Relaxed structures: Ta(110) on TiO2(001) (anatase structure)

The metal film is strained to fit the substrate, and the learned potential PET-MAD placed it. DFT then relaxed the substrate's upper half and the film's two nearest planes, with the rest of the film rigid.

The substrate's slab alone (56 O and 28 Ti atoms), relaxed in r2SCAN+rVV10:
84
Lattice="3.7757 7.5513 0 -11.327 3.7757 0 0 0 28.3686" pbc="T T F"
O -3.775 1.686 5.5
O 0.001 1.686 5.5
O -7.55 5.462 5.5
O -3.775 5.462 5.5
O 0.001 5.462 5.5
O -7.55 9.238 5.5
O -3.775 9.238 5.5
Ti 0.001 0.037 6.056
Ti -7.551 3.813 6.056
Ti -3.775 3.813 6.056
Ti 0.001 3.813 6.056
Ti -7.551 7.588 6.056
Ti -3.775 7.588 6.056
Ti 0.001 7.588 6.056
O -9.439 3.582 6.418
O -5.663 3.582 6.418
O -1.887 3.582 6.418
O -9.439 7.357 6.418
O -5.663 7.357 6.418
O -1.887 7.357 6.418
O 1.888 7.357 6.418
O 0 0.092 7.98
O -7.551 3.867 7.98
O -3.775 3.867 7.98
O 0.001 3.867 7.98
O -7.551 7.643 7.98
O -3.775 7.643 7.98
O 0.001 7.643 7.98
Ti -9.438 3.743 8.373
Ti -5.662 3.743 8.373
Ti -1.887 3.743 8.373
Ti -9.438 7.518 8.373
Ti -5.662 7.518 8.373
Ti -1.887 7.518 8.373
Ti 1.889 7.518 8.373
O -5.663 1.888 8.783
O -1.888 1.888 8.783
O -9.439 5.663 8.783
O -5.663 5.663 8.783
O -1.888 5.663 8.783
O 1.888 5.664 8.783
O -5.663 9.439 8.783
O -2.005 3.738 10.369
O -9.454 3.773 10.356
O -5.573 3.763 10.365
O -9.418 7.526 10.355
O -1.992 7.542 10.358
O 1.952 7.515 10.355
O -5.601 7.568 10.356
Ti -5.657 1.912 10.749
Ti -1.896 1.895 10.745
Ti -9.415 5.667 10.782
Ti -5.585 5.69 10.796
Ti -1.984 5.676 10.787
Ti 1.872 5.658 10.765
Ti -5.655 9.452 10.782
O -3.775 1.499 11.094
O -0.022 5.498 11.122
O -0.041 1.829 11.178
O -7.542 5.599 11.179
O -3.793 5.638 11.189
O -7.533 9.343 11.168
O -3.727 9.496 11.207
O 1.87 5.713 12.703
O -9.451 5.787 12.727
O -1.891 5.813 12.706
O -5.672 6.015 12.709
O -5.649 9.679 12.723
O -2.002 2 12.766
O -5.513 2.14 12.75
Ti -3.778 1.404 12.966
Ti -0.047 5.436 13.025
Ti -0.016 1.816 13.08
Ti -7.509 5.783 13.082
Ti -7.557 9.434 13.074
Ti -3.736 9.755 13.111
Ti -3.768 6.255 13.32
O -0.054 0.113 13.615
O -0.054 3.757 13.622
O -0.001 7.367 13.63
O -7.553 7.74 13.641
O -7.477 4.061 13.681
O -3.698 8.141 13.839
O -3.818 5.259 14.599

The substrate's slab alone (56 O and 28 Ti atoms), relaxed in r2SCAN+rVV10:
84
Lattice="3.7757 7.5513 0 -11.327 3.7757 0 0 0 28.3686" pbc="T T F"
O -3.775 1.686 5.5
O 0.001 1.686 5.5
O -7.55 5.462 5.5
O -3.775 5.462 5.5
O 0.001 5.462 5.5
O -7.55 9.238 5.5
O -3.775 9.238 5.5
Ti 0.001 0.037 6.056
Ti -7.551 3.813 6.056
Ti -3.775 3.813 6.056
Ti 0.001 3.813 6.056
Ti -7.551 7.588 6.056
Ti -3.775 7.588 6.056
Ti 0.001 7.588 6.056
O -9.439 3.582 6.418
O -5.663 3.582 6.418
O -1.887 3.582 6.418
O -9.439 7.357 6.418
O -5.663 7.357 6.418
O -1.887 7.357 6.418
O 1.888 7.357 6.418
O 0 0.092 7.98
O -7.551 3.867 7.98
O -3.775 3.867 7.98
O 0.001 3.867 7.98
O -7.551 7.643 7.98
O -3.775 7.643 7.98
O 0.001 7.643 7.98
Ti -9.438 3.743 8.373
Ti -5.662 3.743 8.373
Ti -1.887 3.743 8.373
Ti -9.438 7.518 8.373
Ti -5.662 7.518 8.373
Ti -1.887 7.518 8.373
Ti 1.889 7.518 8.373
O -5.663 1.888 8.783
O -1.888 1.888 8.783
O -9.439 5.663 8.783
O -5.663 5.663 8.783
O -1.888 5.663 8.783
O 1.888 5.664 8.783
O -5.663 9.439 8.783
O -9.439 3.776 10.367
O -5.663 3.776 10.367
O -1.888 3.776 10.367
O 1.888 3.776 10.367
O -5.663 7.551 10.367
O -1.888 7.551 10.367
O 1.888 7.551 10.367
Ti -1.888 1.854 10.777
Ti -9.439 5.63 10.777
Ti -5.663 5.63 10.777
Ti -1.888 5.63 10.777
Ti 1.888 5.63 10.777
Ti -5.663 9.406 10.777
Ti -1.888 9.406 10.777
O -3.776 1.979 11.169
O 0 1.979 11.169
O -7.551 5.755 11.169
O -3.776 5.755 11.169
O 0 5.755 11.169
O -7.551 9.531 11.169
O -3.776 9.531 11.169
O -1.887 1.693 12.731
O -9.439 5.468 12.731
O -5.663 5.468 12.731
O -1.887 5.468 12.731
O 1.888 5.468 12.731
O -5.663 9.244 12.731
O -1.887 9.244 12.731
Ti -3.775 1.923 13.093
Ti 0 1.923 13.093
Ti -7.551 5.699 13.093
Ti -3.775 5.699 13.093
Ti 0 5.699 13.093
Ti -7.551 9.474 13.093
Ti -3.775 9.474 13.093
O -7.551 3.572 13.649
O -3.775 3.572 13.649
O 0.001 3.572 13.649
O -7.551 7.348 13.649
O -3.775 7.348 13.649
O 0.001 7.348 13.649
O -7.551 11.124 13.649

The strained film alone (52 Ta atoms), relaxed in r2SCAN+rVV10:
52
Lattice="3.7757 7.5513 0 -11.327 3.7757 0 0 0 28.3686" pbc="T T F"
Ta 0.696 1.393 15.81
Ta -3.951 2.265 15.81
Ta -8.598 3.136 15.81
Ta -1.337 3.426 15.81
Ta -5.984 4.298 15.81
Ta 1.277 4.588 15.81
Ta -3.37 5.459 15.81
Ta -8.017 6.331 15.81
Ta -0.756 6.621 15.81
Ta -5.403 7.492 15.81
Ta 1.858 7.783 15.81
Ta -2.789 8.654 15.81
Ta -7.436 9.525 15.81
Ta -1.626 1.827 18.053
Ta -6.273 2.699 18.053
Ta 0.988 2.989 18.053
Ta -3.659 3.86 18.053
Ta -8.306 4.732 18.053
Ta -1.045 5.022 18.053
Ta -5.692 5.893 18.053
Ta 1.569 6.184 18.053
Ta -3.078 7.055 18.053
Ta -7.725 7.926 18.053
Ta -0.464 8.217 18.053
Ta -5.111 9.088 18.053
Ta -7.144 11.121 18.053
Ta -3.947 2.262 20.357
Ta -8.594 3.133 20.357
Ta -1.333 3.423 20.357
Ta -5.98 4.295 20.357
Ta 1.281 4.585 20.357
Ta -10.627 5.166 20.357
Ta -3.366 5.457 20.357
Ta -8.013 6.328 20.357
Ta -0.752 6.618 20.357
Ta -5.399 7.49 20.357
Ta 1.862 7.78 20.357
Ta -2.785 8.651 20.357
Ta -7.432 9.523 20.357
Ta -1.623 1.826 22.687
Ta -6.27 2.697 22.687
Ta 0.991 2.988 22.687
Ta -3.656 3.859 22.687
Ta -8.303 4.73 22.687
Ta -1.042 5.021 22.687
Ta -5.689 5.892 22.687
Ta 1.572 6.183 22.687
Ta -3.075 7.054 22.687
Ta -7.722 7.925 22.687
Ta -0.461 8.216 22.687
Ta -5.108 9.087 22.687
Ta -7.141 11.12 22.687
